Relaxed structures from a DFT study of interstitial Ni at the P core of the 30° Shockley partial in GaP (F-43m)

They can include metastable forms and reference structures, such as a clean host or a free molecule. Learned potentials proposed many of the starting structures, and made any amorphous part.

The defect in the dipole's cell (Ga288NiP288, charge +1, net moment 1 μB), relaxed in r2SCAN:
577
Lattice="20.6184 -18.908 0.9328 19.5518 18.908 -0.8187 0 0 15.4207" pbc="T T T"
P 12.015 9.044 -0.349
Ga 27.619 9.828 -0.273
P 16.533 5.892 -0.175
Ga 25.434 6.675 -0.192
P 18.739 9.033 -0.158
P 25.409 9.03 -0.198
Ga 14.26 9.822 -0.229
Ga 20.966 9.815 -0.15
P 14.286 12.19 -0.206
P 21.065 2.741 -0.062
Ga 16.618 3.535 -0.091
Ga 23.279 3.532 -0.086
P 23.219 5.888 -0.142
Ga 18.763 6.674 -0.142
P 20.969 12.175 -0.119
Ga 16.529 12.968 -0.132
Ga 23.19 12.958 -0.144
P 16.592 15.331 -0.052
P 23.214 15.318 -0.074
Ga 18.835 16.131 -0.024
P 18.972 -0.402 0.078
Ga 14.644 0.377 0.086
Ga 21.183 0.384 0.057
P 16.891 -3.552 0.221
Ga 19.105 -2.759 0.182
Ga 25.827 -2.747 0.238
P 12.5 -0.485 0.204
Ga 12.507 -2.839 0.307
P 28.166 -6.67 0.387
P 30.425 -3.454 0.395
Ga 10.317 -6.065 0.459
Ga 30.406 -5.846 0.48
P 10.35 -3.753 0.473
P 8.069 -6.741 0.575
Ga 5.867 -2.791 0.689
Ga 32.693 -2.718 0.814
P 5.911 -0.413 0.819
Ga 3.762 0.423 0.921
P 39.637 -0.407 1.049
Ga 37.434 0.398 1.103
P 4.06 2.772 1.142
P 32.879 -0.364 1.204
Ga 6.332 3.54 1.199
P 6.383 5.903 1.304
Ga 33.177 3.617 1.434
P 33.202 5.96 1.474
Ga 8.639 6.656 1.477
P 9.215 -0.612 1.641
P 10.986 2.688 1.591
P 30.963 2.897 1.62
Ga 28.754 6.732 1.614
P 28.743 9.075 1.634
Ga 10.893 9.854 1.553
Ga 13.213 3.521 1.745
P 13.16 5.886 1.652
P 26.556 5.905 1.728
Ga 15.398 6.674 1.736
P 15.384 9.038 1.712
Ga 24.298 9.812 1.738
P 24.402 2.748 1.846
Ga 26.604 3.547 1.784
P 19.884 5.888 1.794
Ga 22.106 6.672 1.787
P 22.078 9.03 1.774
Ga 17.621 9.819 1.767
P 17.636 12.181 1.798
P 24.294 12.168 1.766
Ga 19.868 12.968 1.818
P 28.905 -0.393 1.926
P 17.739 2.744 1.858
Ga 19.956 3.53 1.861
P 19.919 15.33 1.896
Ga 22.147 16.129 1.881
P 22.326 -0.404 1.985
Ga 11.306 0.369 2.021
Ga 17.873 0.389 2.01
Ga 24.532 0.392 1.952
P 18.01 -16.143 2.111
Ga 20.234 -15.343 2.078
P 20.237 -3.545 2.117
Ga 22.458 -2.761 2.117
P 15.666 -0.409 2.065
P 20.295 -12.984 2.158
Ga 15.868 -12.179 2.218
Ga 22.526 -12.196 2.166
P 15.87 -9.826 2.247
P 22.549 -9.834 2.198
Ga 24.783 -9.051 2.239
Ga 18.091 -9.045 2.204
P 18.07 -6.689 2.195
P 24.778 -6.687 2.219
Ga 20.292 -5.903 2.176
P 26.975 -3.532 2.204
Ga 15.785 -2.766 2.152
Ga 30.964 0.633 2.167
Ga 13.618 -5.932 2.278
Ga 27.013 -5.896 2.287
P 13.583 -3.577 2.25
Ga 9.193 -2.898 2.325
Ga 29.211 -2.725 2.253
P 29.278 -9.868 2.38
Ga 11.419 -9.075 2.375
P 11.406 -6.728 2.408
P 31.532 -6.671 2.441
Ga 6.957 -5.963 2.515
Ga 33.786 -5.919 2.645
P 6.975 -3.612 2.565
Ga 7.213 0.387 2.631
P 33.84 -3.553 2.724
Ga 36.106 -2.782 2.817
P 2.732 -0.409 2.854
Ga 0.534 0.403 2.907
P 36.336 -0.421 3.016
Ga 34.155 0.378 3.098
P 7.494 2.71 3.117
P 34.255 2.76 3.316
Ga 9.779 3.439 3.441
P 9.771 5.833 3.438
Ga 32.098 6.726 3.423
P 29.858 6.022 3.542
P 12.014 9.041 3.506
Ga 29.871 3.704 3.551
Ga 12.01 6.66 3.551
Ga 14.257 9.824 3.627
Ga 27.632 9.835 3.58
P 14.35 2.739 3.718
P 27.719 2.764 3.707
P 16.527 5.888 3.68
P 23.229 5.892 3.713
Ga 18.76 6.671 3.713
Ga 25.443 6.686 3.661
P 18.74 9.032 3.697
P 25.416 9.041 3.656
Ga 20.968 9.818 3.705
P 14.278 12.194 3.653
P 20.98 12.181 3.735
Ga 16.522 12.968 3.728
Ga 23.205 12.969 3.71
P 21.082 2.744 3.796
Ga 16.588 3.528 3.756
Ga 23.291 3.535 3.771
P 16.576 15.33 3.814
P 23.258 15.334 3.778
Ga 18.817 16.128 3.836
P 19.014 -0.404 3.928
P 25.606 -0.404 3.917
Ga 21.217 0.388 3.906
Ga 27.791 0.389 3.852
P 21.329 -16.139 3.999
Ga 23.567 -15.34 4.005
Ga 19.12 -2.761 4.038
Ga 14.477 0.389 3.953
Ga 16.913 -15.343 4.057
P 16.963 -12.982 4.129
P 23.638 -12.98 4.095
Ga 19.186 -12.194 4.095
P 19.2 -9.833 4.127
Ga 21.427 -9.048 4.123
P 21.412 -6.688 4.111
Ga 16.958 -5.91 4.125
Ga 23.642 -5.908 4.133
P 16.909 -3.553 4.074
P 23.59 -3.548 4.066
Ga 25.816 -2.756 4.099
P 12.232 -0.414 4.07
Ga 25.879 -12.198 4.152
P 25.912 -9.83 4.178
Ga 14.762 -9.054 4.189
P 14.743 -6.703 4.188
P 28.168 -6.665 4.237
P 30.438 -3.454 4.246
Ga 12.443 -2.77 4.155
P 12.547 -9.843 4.27
Ga 28.155 -9.043 4.277
Ga 10.263 -5.902 4.324
Ga 30.41 -5.845 4.331
P 10.225 -3.512 4.343
P 8.063 -6.72 4.43
Ga 5.937 -2.792 4.539
P 6.186 -0.424 4.634
Ga 32.724 -2.748 4.652
Ga 3.939 0.396 4.745
Ga 30.985 0.631 4.798
P 39.579 -0.41 4.922
P 33.04 -0.412 5.029
Ga 37.384 0.401 4.987
P 4.077 2.76 4.984
Ga 6.327 3.538 5.029
P 6.386 5.905 5.145
Ga 33.194 3.616 5.265
P 33.208 5.959 5.33
Ga 8.632 6.681 5.313
P 30.989 2.879 5.425
Ga 10.891 9.865 5.403
P 10.932 2.676 5.477
P 13.148 5.876 5.511
Ga 28.751 6.74 5.494
P 28.743 9.081 5.498
Ga 13.187 3.506 5.606
Ga 26.6 3.552 5.625
P 19.886 5.889 5.647
P 26.553 5.91 5.585
Ga 15.392 6.667 5.591
Ga 22.107 6.672 5.639
P 15.382 9.033 5.565
P 22.078 9.029 5.628
Ga 17.62 9.815 5.62
Ga 24.298 9.81 5.594
P 17.639 12.178 5.65
P 24.291 12.165 5.627
P 17.733 2.746 5.697
P 24.4 2.748 5.707
Ga 19.953 3.531 5.708
Ga 19.871 12.967 5.669
P 19.925 15.33 5.742
Ga 22.153 16.134 5.721
P 29.053 -0.35 5.751
Ga 17.879 0.39 5.826
Ga 24.511 0.391 5.835
Ga 20.225 -15.34 5.937
P 15.675 -0.407 5.851
P 22.311 -0.406 5.859
P 17.998 -16.141 5.971
P 20.291 -12.981 6.014
Ga 22.521 -12.188 6.021
Ga 20.292 -5.905 6.035
P 20.236 -3.547 5.979
Ga 15.783 -2.765 5.987
Ga 22.456 -2.763 5.977
Ga 15.873 -12.179 6.073
P 15.872 -9.827 6.107
P 22.549 -9.828 6.053
Ga 18.092 -9.045 6.062
Ga 24.785 -9.044 6.095
P 18.07 -6.688 6.054
P 24.784 -6.68 6.074
Ga 13.619 -5.925 6.112
Ga 27.021 -5.885 6.139
P 13.579 -3.567 6.06
P 26.994 -3.517 6.055
Ga 29.232 -2.694 6.097
Ga 11.18 0.375 6.078
P 29.275 -9.85 6.227
Ga 11.42 -9.076 6.197
P 11.409 -6.73 6.199
P 31.53 -6.663 6.296
Ga 6.953 -5.97 6.382
Ga 9.163 -2.881 6.392
Ga 33.782 -5.91 6.507
P 6.955 -3.622 6.459
P 33.827 -3.542 6.599
P 2.763 -0.402 6.646
Ga 36.091 -2.767 6.682
Ga 0.56 0.403 6.716
Ga 7.087 0.406 6.684
P 36.26 -0.401 6.905
Ga 34.055 0.435 7.016
P 7.424 2.746 6.983
P 9.163 -0.587 7.088
P 34.237 2.792 7.183
Ga 9.685 3.533 7.242
P 9.751 5.895 7.286
Ga 32.09 6.732 7.277
Ga 29.885 3.598 7.388
P 29.874 5.953 7.389
Ga 12.008 6.685 7.397
P 12.013 9.058 7.357
Ga 27.62 9.831 7.438
P 16.534 5.896 7.533
Ga 25.435 6.677 7.519
P 25.41 9.032 7.512
Ga 14.26 9.828 7.479
P 14.286 12.194 7.504
P 14.384 2.735 7.558
P 27.708 2.777 7.555
Ga 16.603 3.539 7.602
Ga 23.281 3.532 7.627
P 23.22 5.889 7.57
Ga 18.764 6.675 7.567
P 18.739 9.034 7.552
Ga 20.966 9.816 7.56
P 20.969 12.175 7.591
Ga 16.53 12.97 7.578
Ga 23.19 12.959 7.566
P 23.213 15.319 7.637
Ga 27.883 0.431 7.652
P 21.067 2.741 7.652
P 16.592 15.333 7.659
Ga 18.836 16.132 7.687
P 21.335 -16.139 7.846
P 18.97 -0.402 7.786
P 25.675 -0.393 7.752
Ga 14.629 0.388 7.789
Ga 21.182 0.384 7.767
Ga 16.909 -15.341 7.918
Ga 23.572 -15.341 7.85
P 23.639 -12.981 7.942
P 16.889 -3.547 7.926
P 23.6 -3.543 7.92
Ga 19.104 -2.759 7.892
Ga 25.828 -2.748 7.948
P 12.474 -0.44 7.886
P 16.963 -12.981 7.987
Ga 19.187 -12.193 7.952
Ga 25.881 -12.203 8.001
P 19.204 -9.833 7.983
P 25.912 -9.834 8.031
Ga 14.751 -9.049 8.042
Ga 21.431 -9.047 7.98
P 14.727 -6.694 8.039
P 21.418 -6.687 7.966
Ga 16.945 -5.906 7.979
Ga 23.648 -5.904 7.988
Ga 12.499 -2.806 8.006
P 12.528 -9.824 8.125
Ga 28.151 -9.039 8.13
P 28.165 -6.662 8.093
P 30.425 -3.452 8.105
Ga 10.317 -6.057 8.169
Ga 30.407 -5.843 8.19
P 10.35 -3.742 8.181
P 8.071 -6.737 8.285
Ga 5.866 -2.791 8.399
Ga 32.694 -2.717 8.525
P 5.908 -0.413 8.531
Ga 3.759 0.423 8.633
P 39.637 -0.407 8.76
Ga 37.435 0.399 8.814
P 32.88 -0.363 8.914
P 4.042 2.774 8.851
Ga 6.301 3.552 8.906
P 6.373 5.913 9.012
P 10.964 2.699 9.143
Ga 33.178 3.617 9.145
P 33.203 5.96 9.184
Ga 8.616 6.7 9.18
P 30.964 2.897 9.33
P 13.163 5.924 9.35
Ga 28.754 6.732 9.324
P 28.743 9.075 9.344
Ga 10.893 9.859 9.265
P 9.228 -0.596 9.353
Ga 13.202 3.578 9.385
P 26.556 5.905 9.438
Ga 15.404 6.69 9.441
P 15.387 9.05 9.422
Ga 24.298 9.812 9.449
Ga 26.604 3.547 9.495
P 19.881 5.886 9.504
Ga 22.104 6.671 9.497
P 22.078 9.029 9.484
Ga 17.624 9.824 9.477
P 17.638 12.185 9.509
P 24.295 12.169 9.476
Ga 19.87 12.97 9.529
P 28.906 -0.393 9.638
P 17.718 2.742 9.557
P 24.402 2.747 9.558
Ga 19.943 3.529 9.569
P 19.92 15.331 9.607
Ga 22.148 16.13 9.592
P 22.325 -0.405 9.695
Ga 11.317 0.398 9.745
Ga 17.865 0.387 9.715
Ga 24.532 0.391 9.662
P 18.01 -16.143 9.822
Ga 20.235 -15.343 9.79
P 20.236 -3.545 9.826
Ga 22.458 -2.762 9.827
P 15.658 -0.409 9.765
P 20.295 -12.983 9.869
Ga 15.869 -12.178 9.928
Ga 22.526 -12.196 9.877
P 22.55 -9.834 9.91
Ga 18.091 -9.044 9.913
P 18.07 -6.688 9.903
P 24.779 -6.687 9.93
Ga 20.292 -5.904 9.886
P 13.578 -3.571 9.946
P 26.976 -3.533 9.915
Ga 15.782 -2.766 9.857
Ga 30.965 0.634 9.877
P 15.87 -9.826 9.956
Ga 24.784 -9.051 9.95
Ga 13.616 -5.927 9.98
Ga 27.013 -5.897 9.998
Ga 9.196 -2.888 10.034
Ga 29.212 -2.726 9.965
P 29.27 -9.838 10.085
Ga 11.419 -9.074 10.084
P 11.406 -6.726 10.116
P 31.533 -6.667 10.152
Ga 6.958 -5.96 10.225
P 6.978 -3.609 10.275
Ga 7.218 0.379 10.338
Ga 33.786 -5.917 10.356
P 33.84 -3.551 10.434
Ga 36.107 -2.781 10.528
P 2.733 -0.408 10.567
Ga 0.534 0.403 10.619
P 36.337 -0.42 10.727
Ga 34.155 0.379 10.809
P 7.46 2.71 10.816
P 34.256 2.76 11.027
Ga 9.679 3.521 10.998
P 9.746 5.881 11.131
Ga 32.098 6.727 11.133
Ni 11.831 2.593 11.174
P 12.013 9.036 11.219
Ga 29.871 3.704 11.261
P 29.858 6.022 11.252
Ga 12.007 6.651 11.263
Ga 14.255 9.824 11.34
Ga 27.63 9.833 11.29
P 14.305 2.705 11.443
P 27.72 2.764 11.417
P 16.515 5.888 11.388
P 23.226 5.891 11.423
Ga 18.754 6.666 11.423
Ga 25.441 6.684 11.371
P 18.737 9.029 11.407
P 25.415 9.04 11.366
Ga 20.966 9.816 11.415
P 14.278 12.194 11.364
P 20.98 12.179 11.445
Ga 16.522 12.968 11.439
Ga 23.205 12.968 11.42
P 21.074 2.742 11.503
Ga 16.563 3.528 11.452
Ga 23.285 3.533 11.48
P 16.576 15.331 11.525
P 23.26 15.334 11.489
Ga 18.817 16.128 11.547
P 19.009 -0.405 11.635
P 25.606 -0.406 11.627
Ga 21.213 0.386 11.614
Ga 27.79 0.389 11.563
P 21.329 -16.139 11.713
Ga 23.566 -15.339 11.724
Ga 19.117 -2.762 11.746
Ga 14.489 0.36 11.677
Ga 16.914 -15.343 11.768
P 16.964 -12.981 11.839
P 23.636 -12.979 11.808
Ga 19.187 -12.193 11.806
P 19.2 -9.833 11.838
Ga 21.428 -9.048 11.835
P 21.412 -6.688 11.821
Ga 16.956 -5.911 11.833
Ga 23.643 -5.909 11.844
P 16.906 -3.555 11.78
P 23.589 -3.549 11.777
Ga 25.817 -2.758 11.81
P 12.244 -0.436 11.794
Ga 25.877 -12.197 11.868
P 25.912 -9.83 11.891
Ga 14.761 -9.053 11.896
P 14.741 -6.701 11.892
Ga 12.447 -2.789 11.865
P 12.547 -9.843 11.979
Ga 28.153 -9.04 11.996
P 28.168 -6.663 11.952
Ga 10.261 -5.905 12.033
Ga 30.411 -5.846 12.045
P 30.438 -3.455 11.958
P 8.061 -6.723 12.14
P 10.225 -3.517 12.051
Ga 5.941 -2.791 12.249
P 6.191 -0.423 12.344
Ga 32.724 -2.749 12.363
Ga 3.943 0.396 12.457
Ga 30.984 0.63 12.509
P 39.579 -0.41 12.634
P 33.04 -0.412 12.74
Ga 37.383 0.402 12.698
P 4.085 2.76 12.7
Ga 6.339 3.536 12.76
P 6.386 5.902 12.861
Ga 33.194 3.617 12.976
P 33.207 5.959 13.04
Ga 8.63 6.674 13.041
P 30.989 2.879 13.136
Ga 10.894 9.857 13.119
P 11.03 2.593 13.248
P 13.15 5.866 13.225
Ga 28.75 6.739 13.204
P 28.741 9.079 13.208
Ga 26.598 3.551 13.334
P 26.552 5.908 13.294
Ga 15.388 6.667 13.304
Ga 22.103 6.669 13.349
P 15.382 9.032 13.277
P 22.076 9.026 13.339
Ga 17.619 9.814 13.331
Ga 24.296 9.807 13.304
P 24.289 12.162 13.337
P 17.715 2.742 13.402
P 24.397 2.748 13.415
Ga 13.23 3.5 13.385
Ga 19.941 3.527 13.414
P 19.881 5.885 13.357
P 17.639 12.177 13.36
Ga 19.871 12.967 13.379
Ga 22.154 16.134 13.432
P 29.053 -0.35 13.462
Ga 17.881 0.387 13.538
Ga 24.509 0.391 13.544
P 19.926 15.329 13.452
P 15.686 -0.426 13.572
P 22.308 -0.406 13.567
P 17.999 -16.14 13.682
Ga 20.226 -15.34 13.651
P 20.291 -12.981 13.726
Ga 22.522 -12.189 13.735
Ga 20.29 -5.904 13.745
P 20.233 -3.546 13.688
Ga 15.787 -2.779 13.701
Ga 22.454 -2.763 13.687
Ga 15.872 -12.177 13.783
P 15.87 -9.825 13.817
P 22.549 -9.828 13.765
Ga 18.091 -9.044 13.772
Ga 24.786 -9.046 13.809
P 18.068 -6.687 13.764
P 24.784 -6.681 13.786
Ga 13.62 -5.935 13.823
P 13.582 -3.581 13.773
P 26.993 -3.519 13.768
Ga 29.232 -2.695 13.808
Ga 11.219 0.323 13.833
P 29.276 -9.856 13.946
Ga 11.419 -9.079 13.907
P 11.408 -6.734 13.908
Ga 27.021 -5.887 13.854
P 31.531 -6.669 14.009
Ga 6.951 -5.974 14.092
Ga 9.164 -2.892 14.102
Ga 33.781 -5.912 14.219
P 6.954 -3.627 14.169
P 33.826 -3.543 14.31
Ga 36.09 -2.768 14.393
P 2.764 -0.402 14.356
Ga 0.561 0.403 14.427
Ga 7.099 0.404 14.394
P 36.259 -0.401 14.615
Ga 34.054 0.435 14.727
P 7.465 2.737 14.698
P 9.167 -0.605 14.801
P 34.236 2.792 14.893
Ga 9.761 3.47 14.998
P 9.768 5.851 14.996
Ga 32.09 6.731 14.987
Ga 29.884 3.598 15.098
P 29.874 5.952 15.099
Ga 12.013 6.666 15.118
P 14.412 2.723 15.314
P 27.707 2.778 15.264
Ga 27.882 0.431 15.362
P 25.674 -0.392 15.461
P 21.34 -16.14 15.558
Ga 16.908 -15.34 15.629
Ga 23.579 -15.343 15.566
P 23.599 -3.542 15.63
P 16.962 -12.98 15.697
P 23.641 -12.982 15.655
Ga 19.186 -12.192 15.663
Ga 25.884 -12.208 15.718
P 19.203 -9.833 15.694
P 25.914 -9.838 15.744
Ga 21.429 -9.046 15.691
P 21.417 -6.686 15.676
Ga 16.946 -5.909 15.693
Ga 23.647 -5.903 15.698
P 12.527 -9.824 15.835
Ga 14.75 -9.051 15.754
P 14.726 -6.696 15.754
Ga 28.156 -9.049 15.85
